Relaxed surfaces of PbTe2 (I4/mcm)

Miller indices refer to the conventional cell with roughly a = 7.0 Å, c = 8.3 Å. A slab's termination, or an adsorbate's site, needn't be the most stable one. Unless it was free, the lattice is the bulk crystal's, which may come from another functional.

A (112) slab (6 Pb and 12 Te atoms), relaxed in RPBE:
18
Lattice="6.565 0 0 0 10.065 0 0 0 22.6988" pbc="T T F"
Te 4.634 7.549 7.326
Te 5.761 1.115 8.14
Te 5.761 3.918 8.14
Pb 2.861 5.098 8.303
Pb 2.861 9.999 8.303
Te 0.272 7.549 9.062
Te 2.016 2.516 10.424
Pb 6.362 0.073 11.349
Pb 6.362 4.959 11.349
Te 3.079 6.109 11.349
Te 3.079 8.989 11.349
Te 4.143 2.516 12.274
Te 5.887 7.549 13.637
Pb 3.298 5.098 14.396
Pb 3.298 9.999 14.396
Te 0.398 1.115 14.559
Te 0.398 3.918 14.559
Te 1.525 7.549 15.372

A (112) slab with C added as an adsorbate (1 C, 6 Pb and 12 Te atoms), relaxed in RPBE with the first 11 atoms held:
19
Lattice="6.565 0 0 0 10.065 0 0 0 22.6988" pbc="T T F"
Te 4.634 7.549 6.076
Te 5.761 1.115 6.89
Te 5.761 3.918 6.89
Pb 2.861 5.098 7.053
Pb 2.861 9.999 7.053
Te 0.272 7.549 7.812
Te 2.016 2.516 9.174
Pb 6.362 0.073 10.099
Pb 6.362 4.959 10.099
Te 3.079 6.109 10.099
Te 3.079 8.989 10.099
Te 4.236 2.642 11.072
Te 5.692 8.189 12.903
Te 0.039 3.929 13.146
Pb 2.822 4.927 13.102
Pb 3.617 0.102 13.911
C 0.183 8.598 14.67
Te 2.058 7.715 15.074
Te 5.86 9.848 16.053

A (112) slab with O added as an adsorbate (1 O, 6 Pb and 12 Te atoms), relaxed in RPBE with the first 11 atoms held:
19
Lattice="6.565 0 0 0 10.065 0 0 0 22.6988" pbc="T T F"
Te 4.634 7.549 6.076
Te 5.761 1.115 6.89
Te 5.761 3.918 6.89
Pb 2.861 5.098 7.053
Pb 2.861 9.999 7.053
Te 0.272 7.549 7.812
Te 2.016 2.516 9.174
Pb 6.362 0.073 10.099
Pb 6.362 4.959 10.099
Te 3.079 6.109 10.099
Te 3.079 8.989 10.099
Te 4.153 2.512 11.019
Te 6.427 7.553 12.522
Te 0.321 1.097 13.217
Te 0.317 3.942 13.203
Pb 3.415 5.331 13.239
Pb 3.404 9.791 13.235
O 4.62 7.559 13.292
Te 1.585 7.557 14.702

A (112) slab with O added as an adsorbate (1 O, 6 Pb and 12 Te atoms), relaxed in RPBE with the first 11 atoms held:
19
Lattice="6.565 0 0 0 10.065 0 0 0 22.6988" pbc="T T F"
Te 4.634 7.549 6.076
Te 5.761 1.115 6.89
Te 5.761 3.918 6.89
Pb 2.861 5.098 7.053
Pb 2.861 9.999 7.053
Te 0.272 7.549 7.812
Te 2.016 2.516 9.174
Pb 6.362 0.073 10.099
Pb 6.362 4.959 10.099
Te 3.079 6.109 10.099
Te 3.079 8.989 10.099
Te 4.222 2.598 11.07
O 5.722 6.209 12.277
Te 6.197 8.043 12.983
Pb 3.938 4.999 13.19
Pb 3.282 9.995 13.299
Te 0.241 3.545 13.355
Te 0.613 0.952 14.338
Te 1.911 7.533 14.554

A (112) slab with O added as an adsorbate (1 O, 6 Pb and 12 Te atoms), relaxed in RPBE with the first 11 atoms held:
19
Lattice="6.565 0 0 0 10.065 0 0 0 22.6988" pbc="T T F"
Te 4.634 7.549 6.076
Te 5.761 1.115 6.89
Te 5.761 3.918 6.89
Pb 2.861 5.098 7.053
Pb 2.861 9.999 7.053
Te 0.272 7.549 7.812
Te 2.016 2.516 9.174
Pb 6.362 0.073 10.099
Pb 6.362 4.959 10.099
Te 3.079 6.109 10.099
Te 3.079 8.989 10.099
Te 4.082 2.703 11.144
Te 5.692 7.694 12.701
Te 6.344 0.985 13.366
Te 6.451 3.827 13.395
Pb 2.983 0.117 13.641
Pb 3.178 3.792 14.257
O 3.015 1.822 14.973
Te 0.487 8.464 14.969

A (112) slab with CO added as an adsorbate (1 C, 1 O, 6 Pb and 12 Te atoms), relaxed in RPBE with the first 11 atoms held:
20
Lattice="6.565 0 0 0 10.065 0 0 0 22.6988" pbc="T T F"
Te 4.634 7.549 6.076
Te 5.761 1.115 6.89
Te 5.761 3.918 6.89
Pb 2.861 5.098 7.053
Pb 2.861 9.999 7.053
Te 0.272 7.549 7.812
Te 2.016 2.516 9.174
Pb 6.362 0.073 10.099
Pb 6.362 4.959 10.099
Te 3.079 6.109 10.099
Te 3.079 8.989 10.099
Te 4.149 2.514 11.024
Te 5.885 7.554 12.41
Pb 3.301 5.103 13.145
Pb 3.294 9.989 13.163
Te 0.392 1.111 13.297
Te 0.407 3.918 13.317
Te 1.522 7.54 14.149
C 3.86 0.926 16.882
O 4.114 1.328 17.917

A (112) slab (6 Pb and 12 Te atoms), relaxed in RPBE with the first 11 atoms held:
18
Lattice="6.565 0 0 0 10.065 0 0 0 22.6988" pbc="T T F"
Te 4.634 7.549 6.076
Te 5.761 1.115 6.89
Te 5.761 3.918 6.89
Pb 2.861 5.098 7.053
Pb 2.861 9.999 7.053
Te 0.272 7.549 7.812
Te 2.016 2.516 9.174
Pb 6.362 0.073 10.099
Pb 6.362 4.959 10.099
Te 3.079 6.109 10.099
Te 3.079 8.989 10.099
Te 4.149 2.514 11.024
Te 5.885 7.554 12.41
Pb 3.301 5.103 13.145
Pb 3.294 9.989 13.163
Te 0.392 1.111 13.297
Te 0.407 3.918 13.317
Te 1.522 7.54 14.149

A (001) slab (8 Pb and 16 Te atoms), relaxed in r2SCAN+rVV10:
24
Lattice="7.0147 0 0 0 7.0147 0 0 0 30.5316" pbc="T T F"
Pb 0 0 7.505
Te 2.436 0.89 9.234
Te 6.124 2.436 9.234
Te 0.89 4.579 9.234
Te 4.579 6.124 9.234
Pb 3.507 3.507 11.163
Pb 0 0 11.305
Te 4.373 1.092 13.252
Te 1.092 2.642 13.252
Te 5.923 4.373 13.252
Te 2.642 5.923 13.252
Pb 0 0 15.198
Pb 3.507 3.507 15.333
Te 2.416 0.866 17.279
Te 6.149 2.416 17.279
Te 0.866 4.599 17.279
Te 4.599 6.149 17.279
Pb 3.507 3.507 19.227
Pb 0 0 19.369
Te 4.398 1.071 21.297
Te 1.071 2.617 21.297
Te 5.943 4.398 21.297
Te 2.617 5.943 21.297
Pb 3.507 3.507 23.026

A (112) slab (10 Pb and 20 Te atoms), relaxed in r2SCAN+rVV10:
30
Lattice="6.3896 0 0 0 9.9203 0 0 0 28.6761" pbc="T T F"
Te 4.629 7.44 7.192
Te 5.785 1.097 8.109
Te 5.785 3.863 8.109
Pb 2.923 5.043 8.225
Pb 2.923 9.837 8.225
Te 0.39 7.44 8.926
Te 2.164 2.48 10.378
Pb 0.022 0.019 11.119
Pb 0.022 4.941 11.119
Te 3.195 6.047 11.133
Te 3.195 8.833 11.133
Te 4.313 2.48 12.13
Te 5.984 7.44 13.498
Pb 3.892 0.091 14.338
Te 0.697 1.092 14.338
Te 0.697 3.868 14.338
Pb 3.892 4.869 14.338
Te 1.801 7.44 15.178
Te 3.472 2.48 16.546
Te 4.59 6.047 17.543
Te 4.59 8.833 17.543
Pb 1.373 0.019 17.557
Pb 1.373 4.941 17.557
Te 5.62 2.48 18.298
Te 1.005 7.44 19.75
Pb 4.862 5.043 20.451
Pb 4.862 9.837 20.451
Te 1.999 1.097 20.567
Te 1.999 3.863 20.567
Te 3.155 7.44 21.484

A (100) slab (10 Pb and 20 Te atoms), relaxed in r2SCAN+rVV10:
30
Lattice="7.0147 0 0 0 8.0558 0 0 0 31.9568" pbc="T T F"
Te 4.008 0.725 7.703
Pb 0 2.014 7.713
Te 3.007 3.303 7.703
Te 6.001 4.096 9.672
Te 1.013 7.987 9.672
Pb 3.507 2.014 10.548
Pb 3.507 6.042 11.059
Te 6.069 0.001 11.666
Te 0.946 4.027 11.666
Te 2.526 0.001 13.266
Te 4.488 4.027 13.266
Pb 0 6.042 14.117
Pb 0 2.014 14.264
Te 2.503 4.036 15.204
Te 4.512 8.048 15.204
Te 6.01 4.036 16.753
Te 1.004 8.048 16.753
Pb 3.507 2.014 17.693
Pb 3.507 6.042 17.84
Te 6.034 0.001 18.69
Te 0.981 4.027 18.69
Te 2.561 0.001 20.291
Te 4.453 4.027 20.291
Pb 0 6.042 20.897
Pb 0 2.014 21.409
Te 2.494 4.096 22.285
Te 4.521 7.987 22.285
Pb 3.507 2.014 24.244
Te 0.501 0.725 24.254
Te 6.514 3.303 24.254

A (110) slab (12 Pb and 24 Te atoms), relaxed in r2SCAN+rVV10:
36
Lattice="8.0558 0 0 0 9.9203 0 0 0 29.3004" pbc="T T F"
Pb 6.042 0 7.633
Pb 6.042 4.96 7.633
Te 8.005 2.48 8.28
Te 4.078 7.44 8.28
Te 4.021 1.093 9.593
Te 4.021 3.867 9.593
Te 0.007 6.054 9.593
Te 0.007 8.827 9.593
Te 8.051 2.48 11.043
Te 4.032 7.44 11.043
Pb 6.042 0 11.886
Pb 6.042 4.96 11.886
Pb 2.014 0 12.395
Pb 2.014 4.96 12.395
Te 4.024 2.48 13.26
Te 0.004 7.44 13.26
Te 0.016 1.096 14.65
Te 0.016 3.864 14.65
Te 4.012 6.056 14.65
Te 4.012 8.824 14.65
Te 4.024 2.48 16.04
Te 0.004 7.44 16.04
Pb 2.014 0 16.905
Pb 2.014 4.96 16.905
Pb 6.042 0 17.415
Pb 6.042 4.96 17.415
Te 8.051 2.48 18.257
Te 4.032 7.44 18.257
Te 4.021 1.093 19.708
Te 4.021 3.867 19.708
Te 0.007 6.054 19.708
Te 0.007 8.827 19.708
Te 8.005 2.48 21.02
Te 4.078 7.44 21.02
Pb 6.042 0 21.668
Pb 6.042 4.96 21.668

A (211) slab (10 Pb and 20 Te atoms), relaxed in r2SCAN+rVV10 with the first 10 atoms held:
30
Lattice="6.3896 0 0 1.2278 10.6111 0 0 0 27.5746" pbc="T T F"
Te 5.541 4.087 11.273
Pb 3.809 8.783 11.595
Pb 1.27 6.019 13.056
Te 4.699 0.105 13.379
Te 1.925 2.744 13.552
Te 4.464 6.53 14.023
Te 1.691 9.17 14.196
Pb 5.12 3.255 14.518
Pb 2.581 0.491 15.98
Te 0.848 5.188 16.302
Te 4.415 3.08 7.38
Te 0.822 0.518 7.559
Pb 4.227 6.152 7.647
Te 7.131 6.944 8.229
Te 4.183 9.61 8.423
Pb 1.586 3.368 8.61
Pb 4.979 1.085 9.74
Te 3.411 5.626 10.512
Te 7.001 8.266 10.644
Te 1.847 1.434 11.126
Te 4.543 7.84 16.448
Te 5.778 1.008 16.93
Te 2.979 3.648 17.063
Pb 1.411 8.189 17.834
Pb 4.804 5.906 18.964
Te 3.434 10.276 19.151
Te 5.648 2.331 19.346
Pb 2.163 3.122 19.927
Te 5.567 8.757 20.016
Te 1.975 6.195 20.195

A (111) slab (20 Pb and 40 Te atoms), relaxed in r2SCAN+rVV10 with the first 20 atoms held:
60
Lattice="10.6818 0 0 1.4688 17.5718 0 0 0 24.9793" pbc="T T F"
Te 10.772 2.848 10.503
Te 6.166 11.634 10.503
Te 4.416 3.549 11.434
Te 3.128 6.007 11.434
Te 10.492 12.335 11.434
Te 9.203 14.792 11.434
Te 7.454 6.708 12.364
Te 2.847 15.494 12.364
Pb 2.253 1.181 12.49
Pb 10.632 5.574 12.49
Pb 8.329 9.967 12.49
Pb 6.025 14.36 12.49
Te 5.431 0.047 12.615
Te 0.825 8.833 12.615
Te 9.757 0.749 13.546
Te 8.469 3.206 13.546
Te 5.151 9.535 13.546
Te 3.862 11.992 13.546
Te 2.113 3.908 14.476
Te 8.188 12.694 14.476
Te 8.877 0.298 7.178
Te 7.597 2.713 7.165
Te 1.333 3.52 8.136
Te 5.5 5.697 8.072
Te 11.571 14.436 8.077
Te 7.446 12.286 8.156
Pb 4.414 2.665 8.506
Pb 2.338 6.426 8.55
Pb 8.478 15.291 8.514
Pb 10.393 11.451 8.558
Te 2.454 0.04 9.326
Te 9.824 6.387 9.307
Te 8.494 8.797 9.371
Te 5.148 15.159 9.366
Pb 7.643 4.116 9.9
Pb 11.491 17.11 9.935
Pb 5.501 7.917 10.207
Pb 2.734 13.173 10.234
Te 6.706 0.739 10.273
Te 2.195 9.536 10.309
Pb 5.544 2.368 14.745
Te 6.083 6.005 14.67
Te 1.572 14.802 14.706
Pb 2.778 7.625 14.772
Pb 8.938 16.003 15.045
Pb 11.317 11.426 15.08
Te 3.131 0.383 15.613
Te 10.466 6.745 15.608
Te 9.136 9.155 15.672
Te 5.824 15.502 15.653
Pb 8.567 4.091 16.421
Pb 5.94 9.116 16.429
Pb 10.483 0.251 16.465
Pb 3.865 12.876 16.474
Te 0.833 3.256 16.823
Te 6.945 12.021 16.843
Te 7.39 1.106 16.902
Te 2.779 9.845 16.908
Te 11.363 12.828 17.814
Te 10.084 15.243 17.801

A (323) slab (14 Pb and 28 Te atoms), relaxed in r2SCAN+rVV10 with the first 18 atoms held:
42
Lattice="10.6818 0 0 0.7344 11.7771 0 0 0 24.6606" pbc="T T F"
Te 9.303 3.347 10.441
Pb 6.125 4.485 10.361
Te 7 9.421 10.535
Te 8.288 7.004 10.975
Pb 8.429 0.163 11.149
Te 5.251 1.301 11.069
Pb 0.784 7.619 11.936
Te 3.962 6.48 12.017
Te 0.925 0.778 12.11
Te 10.592 4.435 12.644
Te 2.947 10.138 12.551
Pb 3.088 3.297 12.724
Pb 6.125 10.752 13.512
Te 9.303 9.614 13.592
Te 6.266 3.911 13.685
Te 7.554 1.494 14.126
Te 5.251 7.569 14.22
Pb 8.429 6.43 14.3
Te 10.074 8.878 7.33
Pb 7.183 9.904 7.535
Te 6.964 3.191 7.595
Te 5.932 6.739 7.626
Te 8.308 0.801 7.95
Pb 8.884 5.944 8.13
Te 3.986 0.145 8.899
Te 1.64 6.254 9.033
Pb 1.077 1.34 9.077
Te 2.972 3.874 9.389
Pb 4.08 8.338 9.453
Te 0.635 9.925 9.547
Te 3.237 0.99 15.114
Pb 10.473 2.577 15.208
Te 0.9 7.041 15.272
Te 2.232 4.661 15.627
Pb 2.795 9.575 15.584
Te 10.568 10.771 15.762
Pb 5.67 4.972 16.531
Te 6.246 10.115 16.71
Te 8.622 4.176 17.035
Pb 7.371 1.012 17.125
Te 7.59 7.724 17.066
Te 4.48 2.037 17.331

A (213) slab (12 Pb and 24 Te atoms), relaxed in r2SCAN+rVV10 with the first 12 atoms held:
36
Lattice="6.3896 0 0 -2.5391 15.2054 0 0 0 25.6399" pbc="T T F"
Pb 0.042 11.316 11.29
Te 3.237 10.246 11.515
Te -2.076 13.923 11.636
Te 2.16 3.855 11.964
Te 3.237 7.531 12.085
Pb 0.042 6.462 12.31
Pb 0.042 1.607 13.33
Te 3.237 0.538 13.555
Te 4.313 4.214 13.676
Te -0.379 9.352 14.004
Te 0.697 13.028 14.125
Pb 3.892 11.959 14.35
Pb 4.796 0.808 7.306
Te 2.6 2.839 7.424
Te -0.538 14.507 7.417
Te 4.757 8.01 7.96
Te -0.422 11.767 8.017
Pb 3.078 10.629 8.431
Pb 3.011 5.536 9.243
Te -0.464 4.669 9.508
Te 0.506 8.356 9.654
Te 2.203 13.512 9.919
Pb 2.27 1.076 9.954
Te 5.597 1.994 10.109
Te 0.876 6.075 15.531
Pb 4.204 6.993 15.686
Te 1.731 9.763 15.721
Te 3.428 14.919 15.985
Te 0.548 3.4 16.132
Pb 3.462 2.533 16.397
Pb 0.856 12.646 17.209
Te 4.357 11.507 17.622
Te 1.717 0.059 17.68
Te 3.873 5.23 18.216
Te 4.472 8.767 18.223
Pb 1.677 7.261 18.334

A (101) slab (12 Pb and 24 Te atoms), relaxed in r2SCAN+rVV10:
36
Lattice="7.0147 0 0 0 10.6818 0 0 0 30.2906" pbc="T T F"
Pb 0.339 1.28 7.554
Te 4.663 3.427 7.717
Te 1.14 8.975 7.832
Te 2.474 2.668 9.231
Te 5.961 7.901 9.151
Pb 6.647 4.652 9.817
Pb 3.363 9.749 10.003
Te 6.175 1.462 10.281
Te 2.604 6.78 10.288
Te 4.437 5.465 11.91
Te 0.936 0.093 11.959
Pb 0.046 7.632 12.236
Pb 3.298 2.184 12.629
Te 1.014 4.397 13.069
Te 4.548 9.757 13.117
Te 6.047 3.142 14.547
Te 2.526 8.479 14.525
Pb 3.414 5.387 15.092
Pb 6.921 10.535 15.199
Te 2.54 2.099 15.743
Te 6.033 7.444 15.766
Te 4.522 0.844 17.222
Te 1.041 6.166 17.173
Pb 6.805 3.056 17.662
Pb 3.554 8.291 18.054
Te 4.444 5.148 18.332
Te 0.93 10.458 18.38
Te 2.667 3.779 20.009
Te 6.111 9.143 20.003
Pb 6.87 6.173 20.287
Pb 3.139 0.589 20.473
Te 5.981 2.573 21.059
Te 2.454 8.022 21.139
Te 4.647 6.948 22.458
Te 1.156 1.814 22.574
Pb 3.847 3.961 22.736

A (411) slab (14 Pb and 28 Te atoms), relaxed in r2SCAN+rVV10 with the first 16 atoms held:
42
Lattice="10.6818 0 0 3.8721 11.1466 0 0 0 25.8042" pbc="T T F"
Pb 5.391 7.684 10.821
Te 5.531 11.057 10.906
Te 12.895 6.822 11.569
Pb 13.035 10.195 11.654
Te 8.569 7.929 11.936
Te 10.592 3.825 12.204
Pb 6.125 1.559 12.486
Te 6.266 4.931 12.571
Te 2.947 0.697 13.234
Pb 3.088 4.07 13.318
Te 9.303 1.803 13.6
Te 4.516 8.847 13.868
Pb 10.732 6.58 14.151
Te 10.872 9.953 14.235
Te 7.554 5.719 14.898
Pb 7.694 9.091 14.983
Te 4.493 11.109 7.337
Te 6.947 0.819 7.624
Pb 10.74 8.765 7.892
Te 7.505 7.838 8.017
Pb 7.539 10.867 8.477
Te 3.258 9.055 8.686
Te 5.25 5.066 8.997
Te 11.645 5.979 9.251
Pb 11.363 2.451 9.386
Te 8.241 1.83 9.832
Pb 8.425 5.493 9.924
Te 3.97 2.99 10.31
Te 9.875 9.934 10.568
Te 3.21 6.841 15.236
Te 5.243 2.639 15.494
Pb 0.788 0.135 15.88
Te 11.654 3.799 15.973
Pb 8.532 3.177 16.418
Te 12.122 10.796 16.553
Te 3.963 0.562 16.807
Te 9.827 7.72 17.118
Pb 5.546 5.908 17.328
Te 5.58 8.937 17.787
Pb 13.027 8.01 17.913
Te 2.266 4.809 18.18
Te 8.593 5.666 18.467

A (213) slab (12 Pb and 24 Te atoms), relaxed in r2SCAN+rVV10 with the first 14 atoms held:
36
Lattice="6.3896 0 0 -2.5391 15.2054 0 0 0 26.3314" pbc="T T F"
Te 4.313 4.214 10.961
Te -0.379 9.352 11.29
Te 0.697 13.028 11.411
Pb 3.892 11.959 11.636
Pb 3.892 7.105 12.656
Te 0.697 6.035 12.88
Te 1.774 9.711 13.001
Te 3.471 14.849 13.33
Te 0.697 3.32 13.451
Pb 3.892 2.25 13.676
Pb 1.353 12.602 14.696
Te -1.842 11.532 14.92
Te 1.774 0.003 15.041
Te 3.471 5.141 15.37
Te 2.268 13.454 7.253
Te -0.374 2.39 7.377
Pb 3.364 1.027 7.616
Pb 0.436 11.433 8.737
Te 3.313 10.178 8.895
Te -2.019 13.833 8.977
Te 2.167 3.777 9.19
Te 3.269 7.481 9.484
Pb 0.277 6.221 9.8
Pb -0.012 1.631 10.234
Te 3.193 0.52 10.733
Te 4.592 8.835 15.599
Pb 1.407 7.724 16.098
Pb 1.118 3.134 16.531
Te 4.516 1.874 16.847
Te -0.772 5.578 17.141
Te 0.875 10.727 17.355
Te 1.933 14.382 17.436
Pb -1.58 13.127 17.594
Pb 4.421 8.328 18.716
Te 1.769 6.965 18.955
Te 2.977 11.106 19.078

A (301) slab (10 Pb and 20 Te atoms), relaxed in r2SCAN+rVV10 with the first 12 atoms held:
30
Lattice="7.0147 0 0 3.5074 12.5824 0 0 0 25.2862" pbc="T T F"
Te 6.034 10.9 10.578
Pb 3.507 8.693 10.959
Te 6.034 6.485 11.34
Te 4.488 2.186 11.701
Pb 3.507 12.561 12.082
Te 7.996 10.354 12.462
Te 2.526 6.055 12.824
Pb 7.015 3.847 13.204
Te 2.526 1.639 13.585
Te 4.488 9.923 13.947
Pb 7.015 7.715 14.327
Te 4.488 5.508 14.708
Te 4.533 11.87 7.393
Pb 6.477 9.302 7.909
Te 4.032 7.592 7.975
Te 6.037 3.073 8.275
Pb 3.496 0.942 8.991
Te 9.507 11.372 9.15
Te 8.093 7.072 9.559
Pb 3.965 4.989 9.656
Te 0.955 2.677 10.192
Te 6.06 1.148 15.094
Pb 6.557 11.419 15.63
Te 9.444 9.336 15.727
Te 8.03 5.036 16.136
Pb 3.519 2.884 16.295
Te 0.978 0.753 17.011
Te 6.49 8.816 17.311
Pb 4.045 7.106 17.377
Te 5.989 4.538 17.894

A (332) slab (14 Pb and 28 Te atoms), relaxed in r2SCAN+rVV10:
42
Lattice="9.9203 0 0 0 13.0621 0 0 0 24.0897" pbc="T T F"
Te 2.48 11.663 7.095
Te 1.092 2.714 7.506
Te 3.868 2.714 7.506
Te 2.48 7.084 7.684
Pb 0.443 9.44 7.867
Pb 4.517 9.44 7.867
Te 7.44 2.261 8.374
Pb 0.228 0.057 9.036
Pb 4.732 0.057 9.036
Te 6.073 6.545 9.027
Te 8.807 6.545 9.027
Te 7.44 10.851 9.077
Pb 5.327 3.682 10.104
Pb 9.553 3.682 10.104
Te 2.48 6.034 10.212
Te 1.095 10.242 10.723
Te 3.865 10.242 10.723
Te 2.48 1.508 10.816
Te 7.44 9.755 11.597
Te 6.07 0.901 12.045
Te 8.811 0.901 12.045
Pb 4.992 7.432 12.045
Pb 9.889 7.432 12.045
Te 7.44 5.109 12.493
Te 2.48 0.294 13.274
Te 1.095 4.621 13.367
Te 3.865 4.621 13.367
Te 2.48 8.83 13.878
Pb 5.327 11.182 13.986
Pb 9.553 11.182 13.986
Te 7.44 4.013 15.013
Pb 0.228 1.745 15.054
Pb 4.732 1.745 15.054
Te 6.073 8.319 15.063
Te 8.807 8.319 15.063
Te 7.44 12.602 15.716
Pb 0.443 5.424 16.223
Pb 4.517 5.424 16.223
Te 2.48 7.779 16.406
Te 1.092 12.149 16.584
Te 3.868 12.149 16.584
Te 2.48 3.201 16.994

A (201) slab (14 Pb and 28 Te atoms), relaxed in r2SCAN+rVV10 with the first 18 atoms held:
42
Lattice="7.0147 0 0 0 17.5724 0 0 0 24.2581" pbc="T T F"
Te 0.981 6.378 10.426
Te 2.526 15.164 10.426
Pb 3.507 4.139 10.521
Pb 0 12.926 10.521
Te 0.981 1.901 10.617
Te 2.526 10.688 10.617
Te 4.488 1.284 12.034
Te 6.034 10.071 12.034
Pb 3.507 7.833 12.129
Pb 0 16.619 12.129
Te 6.034 5.594 12.224
Te 4.488 14.381 12.224
Te 2.526 4.977 13.642
Te 0.981 13.764 13.642
Pb 0 2.739 13.737
Pb 3.507 11.526 13.737
Te 2.526 0.501 13.832
Te 0.981 9.288 13.832
Te 2.59 7.657 7.297
Te 0.917 16.443 7.297
Te 2.964 3.408 7.434
Te 0.543 12.194 7.434
Pb 0.509 5.11 7.619
Pb 2.998 13.896 7.619
Pb 3.075 0.616 8.788
Pb 0.433 9.402 8.788
Te 5.944 2.675 8.908
Te 4.579 11.461 8.908
Te 4.545 7.029 9.102
Te 5.977 15.815 9.102
Te 4.545 8.636 15.156
Te 5.977 17.422 15.156
Te 4.579 4.204 15.35
Te 5.944 12.99 15.35
Pb 0.433 6.263 15.47
Pb 3.075 15.049 15.47
Pb 2.998 1.769 16.639
Pb 0.509 10.555 16.639
Te 0.543 3.471 16.824
Te 2.964 12.258 16.824
Te 2.59 8.008 16.961
Te 0.917 16.794 16.961

A (102) slab (12 Pb and 24 Te atoms), relaxed in r2SCAN+rVV10 with the first 12 atoms held:
36
Lattice="7.0147 0 0 0 16.1778 0 0 0 24.1294" pbc="T T F"
Te 2.526 4.862 10.703
Te 4.488 12.951 10.703
Pb 3.507 8.056 11.191
Pb 3.507 16.145 11.191
Te 4.488 3.161 11.68
Te 2.526 11.25 11.68
Te 0.981 1.82 12.45
Te 6.034 9.909 12.45
Pb 0 5.014 12.938
Pb 0 13.103 12.938
Te 6.034 0.119 13.426
Te 0.981 8.208 13.426
Te 4.576 2.897 7.238
Te 2.439 10.986 7.238
Pb 3.699 5.748 8.009
Pb 3.316 13.837 8.009
Te 2.628 1.19 8.214
Te 4.387 9.279 8.214
Te 1.02 7.836 8.926
Te 5.994 15.925 8.926
Pb 6.956 2.634 9.425
Pb 0.059 10.723 9.425
Te 6.003 6.269 9.968
Te 1.011 14.358 9.968
Te 4.519 6.801 14.161
Te 2.496 14.89 14.161
Pb 3.448 2.347 14.704
Pb 3.567 10.436 14.704
Te 2.487 5.234 15.203
Te 4.528 13.323 15.203
Te 6.135 3.791 15.916
Te 0.879 11.88 15.916
Pb 6.823 7.322 16.12
Pb 0.192 15.411 16.12
Te 1.068 2.085 16.891
Te 5.947 10.173 16.891
